Relaxed structures from a DFT study of the etch step *RuCl2 + *Cl → RuCl3(g) (the Ru is an adatom, and takes Cl from the terrace) on Ru(0001) with 4.0 Cl per nm² on its terrace

They can include metastable forms and reference structures, such as a clean host or a free molecule. Learned potentials proposed many of the starting structures, and made any amorphous part.

A slab (Cl6Ru65), relaxed in r2SCAN+rVV10 with the first 32 atoms held:
71
Lattice="10.788 0 0 -5.394 9.3427 0 0 0 22.5" pbc="T T F"
Ru 0 1.557 6
Ru 2.697 1.557 6
Ru 5.394 1.557 6
Ru 8.091 1.557 6
Ru -1.348 3.893 6
Ru 1.349 3.893 6
Ru 4.046 3.893 6
Ru 6.743 3.893 6
Ru -2.697 6.229 6
Ru 0 6.229 6
Ru 2.697 6.229 6
Ru 5.394 6.229 6
Ru -4.045 8.564 6
Ru -1.348 8.564 6
Ru 1.349 8.564 6
Ru 4.046 8.564 6
Ru 1.349 0.779 8.126
Ru 4.045 0.779 8.126
Ru 6.743 0.779 8.126
Ru 9.44 0.779 8.126
Ru 0 3.114 8.126
Ru 2.697 3.114 8.126
Ru 5.394 3.114 8.126
Ru 8.091 3.114 8.126
Ru -1.348 5.45 8.126
Ru 1.349 5.45 8.126
Ru 4.046 5.45 8.126
Ru 6.743 5.45 8.126
Ru -2.697 7.786 8.126
Ru 0 7.786 8.126
Ru 2.697 7.786 8.126
Ru 5.394 7.786 8.126
Ru 8.083 1.562 10.25
Ru -1.354 3.884 10.22
Ru 1.341 3.892 10.244
Ru 6.739 3.889 10.238
Ru -2.687 6.233 10.243
Ru -0.009 6.234 10.245
Ru -4.048 8.565 10.248
Ru 1.337 8.56 10.249
Ru 0.013 1.554 10.257
Ru 2.697 1.559 10.273
Ru 5.381 1.566 10.277
Ru 4.043 3.886 10.265
Ru 2.708 6.212 10.276
Ru 5.374 6.216 10.263
Ru -1.345 8.575 10.267
Ru 4.046 8.56 10.255
Ru 1.329 0.784 12.295
Ru 6.776 0.775 12.307
Ru 9.439 0.759 12.287
Ru 2.533 3.046 12.348
Ru 0.013 3.098 12.318
Ru 8.062 3.117 12.301
Ru -1.348 5.394 12.276
Ru 1.314 5.477 12.296
Ru 6.745 5.471 12.275
Ru -0.001 7.742 12.298
Ru -2.718 7.78 12.281
Ru 2.713 7.8 12.281
Ru 5.426 7.772 12.3
Ru 4.034 0.761 12.379
Ru 5.541 3.065 12.355
Ru 4.033 5.463 12.387
Ru 4.035 3.172 14.133
Cl 8.148 0.072 14.249
Cl -1.401 3.8 14.242
Cl -3.981 7.024 14.233
Cl 0.658 6.648 14.351
Cl 4.02 0.956 14.823
Cl 3.943 5.356 14.815

A slab (Cl6Ru65), relaxed in r2SCAN+rVV10 with the first 32 atoms held:
71
Lattice="10.788 0 0 -5.394 9.3427 0 0 0 22.5" pbc="T T F"
Ru 0 1.557 6
Ru 2.697 1.557 6
Ru 5.394 1.557 6
Ru 8.091 1.557 6
Ru -1.348 3.893 6
Ru 1.349 3.893 6
Ru 4.046 3.893 6
Ru 6.743 3.893 6
Ru -2.697 6.229 6
Ru 0 6.229 6
Ru 2.697 6.229 6
Ru 5.394 6.229 6
Ru -4.045 8.564 6
Ru -1.348 8.564 6
Ru 1.349 8.564 6
Ru 4.046 8.564 6
Ru 1.349 0.779 8.126
Ru 4.045 0.779 8.126
Ru 6.743 0.779 8.126
Ru 9.44 0.779 8.126
Ru 0 3.114 8.126
Ru 2.697 3.114 8.126
Ru 5.394 3.114 8.126
Ru 8.091 3.114 8.126
Ru -1.348 5.45 8.126
Ru 1.349 5.45 8.126
Ru 4.046 5.45 8.126
Ru 6.743 5.45 8.126
Ru -2.697 7.786 8.126
Ru 0 7.786 8.126
Ru 2.697 7.786 8.126
Ru 5.394 7.786 8.126
Ru -0.006 1.571 10.237
Ru 2.694 1.557 10.249
Ru 8.082 1.561 10.248
Ru 1.338 3.885 10.236
Ru -2.707 6.229 10.236
Ru -4.03 8.568 10.245
Ru 4.046 8.566 10.217
Ru 5.39 1.546 10.253
Ru -1.342 3.896 10.257
Ru 4.028 3.913 10.277
Ru 6.737 3.9 10.261
Ru 0.004 6.228 10.275
Ru 2.692 6.234 10.258
Ru 5.376 6.213 10.275
Ru -1.355 8.566 10.27
Ru 1.341 8.562 10.265
Ru 9.444 0.749 12.277
Ru 1.307 0.783 12.286
Ru 4.017 0.803 12.295
Ru 6.784 0.811 12.315
Ru 2.674 3.089 12.304
Ru 5.364 3.117 12.285
Ru 8.09 3.085 12.297
Ru 0.013 3.161 12.288
Ru -1.369 5.443 12.324
Ru 6.747 5.461 12.298
Ru -2.697 7.759 12.298
Ru 5.394 7.819 12.264
Ru 2.709 7.904 12.315
Ru 1.23 5.348 12.356
Ru 4.066 5.449 12.387
Ru -0.008 7.808 12.366
Ru 2.104 6.605 14.147
Cl 0.033 0.001 14.245
Cl -2.764 6.208 14.245
Cl 3.856 2.229 14.261
Cl 7.331 2.053 14.356
Cl 4.076 5.634 14.803
Cl 0.248 7.807 14.817

A slab (Cl6Ru65), relaxed in r2SCAN+rVV10 with the first 32 atoms held:
71
Lattice="10.788 0 0 -5.394 9.3427 0 0 0 22.5" pbc="T T F"
Ru 0 1.557 6
Ru 2.697 1.557 6
Ru 5.394 1.557 6
Ru 8.091 1.557 6
Ru -1.348 3.893 6
Ru 1.349 3.893 6
Ru 4.046 3.893 6
Ru 6.743 3.893 6
Ru -2.697 6.229 6
Ru 0 6.229 6
Ru 2.697 6.229 6
Ru 5.394 6.229 6
Ru -4.045 8.564 6
Ru -1.348 8.564 6
Ru 1.349 8.564 6
Ru 4.046 8.564 6
Ru 1.349 0.779 8.126
Ru 4.045 0.779 8.126
Ru 6.743 0.779 8.126
Ru 9.44 0.779 8.126
Ru 0 3.114 8.126
Ru 2.697 3.114 8.126
Ru 5.394 3.114 8.126
Ru 8.091 3.114 8.126
Ru -1.348 5.45 8.126
Ru 1.349 5.45 8.126
Ru 4.046 5.45 8.126
Ru 6.743 5.45 8.126
Ru -2.697 7.786 8.126
Ru 0 7.786 8.126
Ru 2.697 7.786 8.126
Ru 5.394 7.786 8.126
Ru 2.699 1.55 10.237
Ru 8.091 1.567 10.247
Ru 6.746 3.894 10.233
Ru -2.713 6.232 10.245
Ru -0.002 6.234 10.22
Ru -4.052 8.566 10.249
Ru -1.344 8.577 10.24
Ru 1.35 8.563 10.249
Ru 0.015 1.577 10.28
Ru 5.377 1.56 10.258
Ru -1.333 3.878 10.273
Ru 1.346 3.9 10.26
Ru 4.038 3.89 10.275
Ru 2.694 6.225 10.269
Ru 5.39 6.234 10.27
Ru 4.048 8.554 10.25
Ru 1.363 0.74 12.313
Ru 4.035 0.824 12.29
Ru 6.737 0.762 12.285
Ru 9.411 0.786 12.274
Ru 5.408 3.109 12.327
Ru 8.074 3.133 12.29
Ru 6.738 5.421 12.291
Ru -1.346 5.482 12.265
Ru 1.327 5.57 12.328
Ru -2.667 7.796 12.282
Ru -0.006 7.754 12.294
Ru 2.673 7.817 12.306
Ru 5.428 7.809 12.307
Ru 2.812 3.007 12.356
Ru -0.03 3.102 12.388
Ru 4.047 5.473 12.365
Ru 1.935 4.252 14.149
Cl 8.017 0.013 14.245
Cl 6.807 3.88 14.246
Cl -1.298 6.98 14.252
Cl -4.631 8.889 14.357
Cl 0.007 3.186 14.8
Cl 3.789 5.459 14.817

A slab (Cl3Ru64), relaxed in r2SCAN+rVV10 with the first 32 atoms held:
67
Lattice="10.788 0 0 -5.394 9.3427 0 0 0 22.5" pbc="T T F"
Ru 0 1.557 6
Ru 2.697 1.557 6
Ru 5.394 1.557 6
Ru 8.091 1.557 6
Ru -1.348 3.893 6
Ru 1.349 3.893 6
Ru 4.046 3.893 6
Ru 6.743 3.893 6
Ru -2.697 6.229 6
Ru 0 6.229 6
Ru 2.697 6.229 6
Ru 5.394 6.229 6
Ru -4.045 8.564 6
Ru -1.348 8.564 6
Ru 1.349 8.564 6
Ru 4.046 8.564 6
Ru 1.349 0.779 8.126
Ru 4.045 0.779 8.126
Ru 6.743 0.779 8.126
Ru 9.44 0.779 8.126
Ru 0 3.114 8.126
Ru 2.697 3.114 8.126
Ru 5.394 3.114 8.126
Ru 8.091 3.114 8.126
Ru -1.348 5.45 8.126
Ru 1.349 5.45 8.126
Ru 4.046 5.45 8.126
Ru 6.743 5.45 8.126
Ru -2.697 7.786 8.126
Ru 0 7.786 8.126
Ru 2.697 7.786 8.126
Ru 5.394 7.786 8.126
Ru 6.739 3.888 10.246
Ru -4.05 8.573 10.245
Ru 4.039 8.567 10.25
Ru 0.004 1.559 10.255
Ru 2.693 1.551 10.256
Ru 5.374 1.56 10.264
Ru 8.099 1.566 10.251
Ru -1.346 3.891 10.255
Ru 1.344 3.896 10.259
Ru 4.04 3.894 10.259
Ru -2.7 6.23 10.254
Ru -0.006 6.232 10.253
Ru 2.697 6.223 10.255
Ru 5.386 6.229 10.254
Ru -1.343 8.569 10.253
Ru 1.34 8.552 10.254
Ru 6.737 0.741 12.289
Ru 1.358 0.817 12.299
Ru 4.02 0.775 12.297
Ru 9.433 0.775 12.31
Ru 0.012 3.127 12.297
Ru 2.683 3.117 12.299
Ru 5.382 3.111 12.321
Ru 8.088 3.133 12.312
Ru 1.338 5.434 12.301
Ru 3.998 5.438 12.294
Ru 6.733 5.442 12.32
Ru -1.304 5.451 12.292
Ru -2.701 7.802 12.318
Ru -0.027 7.763 12.294
Ru 2.685 7.782 12.311
Ru 5.414 7.785 12.3
Cl 2.706 9.326 14.235
Cl 6.738 3.557 14.3
Cl -4.06 7.232 14.273

A slab (Cl6Ru65), relaxed in r2SCAN+rVV10 with the first 32 atoms held:
71
Lattice="10.788 0 0 -5.394 9.3427 0 0 0 22.5" pbc="T T F"
Ru 0 1.557 6
Ru 2.697 1.557 6
Ru 5.394 1.557 6
Ru 8.091 1.557 6
Ru -1.348 3.893 6
Ru 1.349 3.893 6
Ru 4.046 3.893 6
Ru 6.743 3.893 6
Ru -2.697 6.229 6
Ru 0 6.229 6
Ru 2.697 6.229 6
Ru 5.394 6.229 6
Ru -4.045 8.564 6
Ru -1.348 8.564 6
Ru 1.349 8.564 6
Ru 4.046 8.564 6
Ru 1.349 0.779 8.126
Ru 4.045 0.779 8.126
Ru 6.743 0.779 8.126
Ru 9.44 0.779 8.126
Ru 0 3.114 8.126
Ru 2.697 3.114 8.126
Ru 5.394 3.114 8.126
Ru 8.091 3.114 8.126
Ru -1.348 5.45 8.126
Ru 1.349 5.45 8.126
Ru 4.046 5.45 8.126
Ru 6.743 5.45 8.126
Ru -2.697 7.786 8.126
Ru 0 7.786 8.126
Ru 2.697 7.786 8.126
Ru 5.394 7.786 8.126
Ru 1.35 3.885 10.23
Ru -2.698 6.225 10.229
Ru -0.012 6.227 10.244
Ru 2.708 6.232 10.226
Ru -0.01 1.564 10.252
Ru 2.706 1.556 10.263
Ru 5.383 1.555 10.256
Ru 8.091 1.561 10.257
Ru -1.338 3.898 10.296
Ru 4.04 3.898 10.287
Ru 6.74 3.901 10.256
Ru 5.395 6.213 10.265
Ru -4.042 8.564 10.253
Ru -1.354 8.575 10.257
Ru 1.347 8.57 10.264
Ru 4.038 8.567 10.254
Ru 1.345 0.744 12.286
Ru 4.032 0.774 12.29
Ru 6.734 0.812 12.299
Ru 9.462 0.762 12.299
Ru 0.023 3.121 12.326
Ru 2.679 3.092 12.313
Ru 5.407 3.102 12.306
Ru 8.073 3.096 12.303
Ru 1.359 5.467 12.257
Ru 4.023 5.466 12.337
Ru 6.767 5.465 12.3
Ru -2.682 7.777 12.299
Ru 0.007 7.823 12.315
Ru 2.684 7.799 12.281
Ru 5.385 7.8 12.273
Ru -1.363 5.455 12.366
Cl 5.345 9.277 14.25
Cl 6.751 2.347 14.256
Cl -2.742 6.249 14.254
Cl 1.37 3.102 14.484
Ru 1.108 5.445 14.482
Cl 3.468 5.791 14.691
Cl 0.612 7.739 14.679

A slab (Cl6Ru65), relaxed in r2SCAN+rVV10 with the first 32 atoms held:
71
Lattice="10.788 0 0 -5.394 9.3427 0 0 0 22.5" pbc="T T F"
Ru 0 1.557 6
Ru 2.697 1.557 6
Ru 5.394 1.557 6
Ru 8.091 1.557 6
Ru -1.348 3.893 6
Ru 1.349 3.893 6
Ru 4.046 3.893 6
Ru 6.743 3.893 6
Ru -2.697 6.229 6
Ru 0 6.229 6
Ru 2.697 6.229 6
Ru 5.394 6.229 6
Ru -4.045 8.564 6
Ru -1.348 8.564 6
Ru 1.349 8.564 6
Ru 4.046 8.564 6
Ru 1.349 0.779 8.126
Ru 4.045 0.779 8.126
Ru 6.743 0.779 8.126
Ru 9.44 0.779 8.126
Ru 0 3.114 8.126
Ru 2.697 3.114 8.126
Ru 5.394 3.114 8.126
Ru 8.091 3.114 8.126
Ru -1.348 5.45 8.126
Ru 1.349 5.45 8.126
Ru 4.046 5.45 8.126
Ru 6.743 5.45 8.126
Ru -2.697 7.786 8.126
Ru 0 7.786 8.126
Ru 2.697 7.786 8.126
Ru 5.394 7.786 8.126
Ru 6.74 3.891 10.247
Ru -2.712 6.232 10.217
Ru 2.709 6.23 10.223
Ru -4.041 8.577 10.25
Ru 5.384 1.548 10.255
Ru -0.001 1.563 10.256
Ru 2.701 1.559 10.258
Ru 8.088 1.557 10.254
Ru -1.349 3.892 10.264
Ru 1.354 3.887 10.262
Ru 4.036 3.885 10.26
Ru -0.006 6.233 10.268
Ru 5.391 6.207 10.25
Ru -1.339 8.561 10.274
Ru 1.336 8.554 10.287
Ru 4.035 8.574 10.25
Ru 1.342 0.788 12.308
Ru 4.024 0.783 12.293
Ru 6.727 0.799 12.298
Ru 9.468 0.771 12.294
Ru 2.708 3.101 12.302
Ru 5.387 3.092 12.302
Ru 8.062 3.112 12.305
Ru -1.465 5.411 12.315
Ru 1.469 5.393 12.321
Ru 3.998 5.453 12.309
Ru 6.782 5.472 12.3
Ru -2.715 7.763 12.3
Ru 2.719 7.751 12.296
Ru 5.391 7.796 12.254
Ru 0.011 3.113 12.364
Ru -0.008 7.84 12.391
Ru -0.011 5.571 14.137
Cl -0.013 0.128 14.248
Cl 6.751 2.331 14.243
Cl -3.452 6.627 14.361
Cl 3.445 6.634 14.366
Cl 0.009 3.381 14.83
Cl 0.008 7.784 14.786

A slab (Cl6Ru65), relaxed in r2SCAN+rVV10 with the first 32 atoms held:
71
Lattice="10.788 0 0 -5.394 9.3427 0 0 0 22.5" pbc="T T F"
Ru 0 1.557 6
Ru 2.697 1.557 6
Ru 5.394 1.557 6
Ru 8.091 1.557 6
Ru -1.348 3.893 6
Ru 1.349 3.893 6
Ru 4.046 3.893 6
Ru 6.743 3.893 6
Ru -2.697 6.229 6
Ru 0 6.229 6
Ru 2.697 6.229 6
Ru 5.394 6.229 6
Ru -4.045 8.564 6
Ru -1.348 8.564 6
Ru 1.349 8.564 6
Ru 4.046 8.564 6
Ru 1.349 0.779 8.126
Ru 4.045 0.779 8.126
Ru 6.743 0.779 8.126
Ru 9.44 0.779 8.126
Ru 0 3.114 8.126
Ru 2.697 3.114 8.126
Ru 5.394 3.114 8.126
Ru 8.091 3.114 8.126
Ru -1.348 5.45 8.126
Ru 1.349 5.45 8.126
Ru 4.046 5.45 8.126
Ru 6.743 5.45 8.126
Ru -2.697 7.786 8.126
Ru 0 7.786 8.126
Ru 2.697 7.786 8.126
Ru 5.394 7.786 8.126
Ru 5.388 1.549 10.234
Ru 1.342 3.869 10.245
Ru 4.038 3.896 10.242
Ru -2.71 6.232 10.229
Ru 2.718 6.241 10.213
Ru 2.691 1.549 10.278
Ru -0.005 1.561 10.263
Ru 8.096 1.557 10.259
Ru -1.351 3.904 10.285
Ru 6.74 3.894 10.252
Ru -0.008 6.218 10.274
Ru 5.387 6.223 10.256
Ru -4.052 8.571 10.25
Ru -1.358 8.559 10.28
Ru 1.338 8.559 10.265
Ru 4.036 8.566 10.261
Ru 1.452 5.393 12.249
Ru 1.321 0.751 12.305
Ru 4.074 0.779 12.309
Ru 6.722 0.797 12.291
Ru 9.446 0.771 12.306
Ru 2.73 3.135 12.31
Ru 5.392 3.091 12.28
Ru 8.091 3.12 12.281
Ru 4.017 5.415 12.304
Ru 6.758 5.455 12.291
Ru -2.727 7.771 12.299
Ru 0.006 7.81 12.348
Ru 2.658 7.792 12.316
Ru 5.367 7.8 12.282
Ru -0.037 3.108 12.366
Ru -1.489 5.431 12.382
Ru 0.228 5.559 14.148
Cl 5.38 9.285 14.247
Cl 5.44 1.551 14.256
Cl -3.011 6.399 14.328
Cl 3.397 4.349 14.389
Cl 1.199 7.683 14.489
Cl -0.144 3.364 14.81
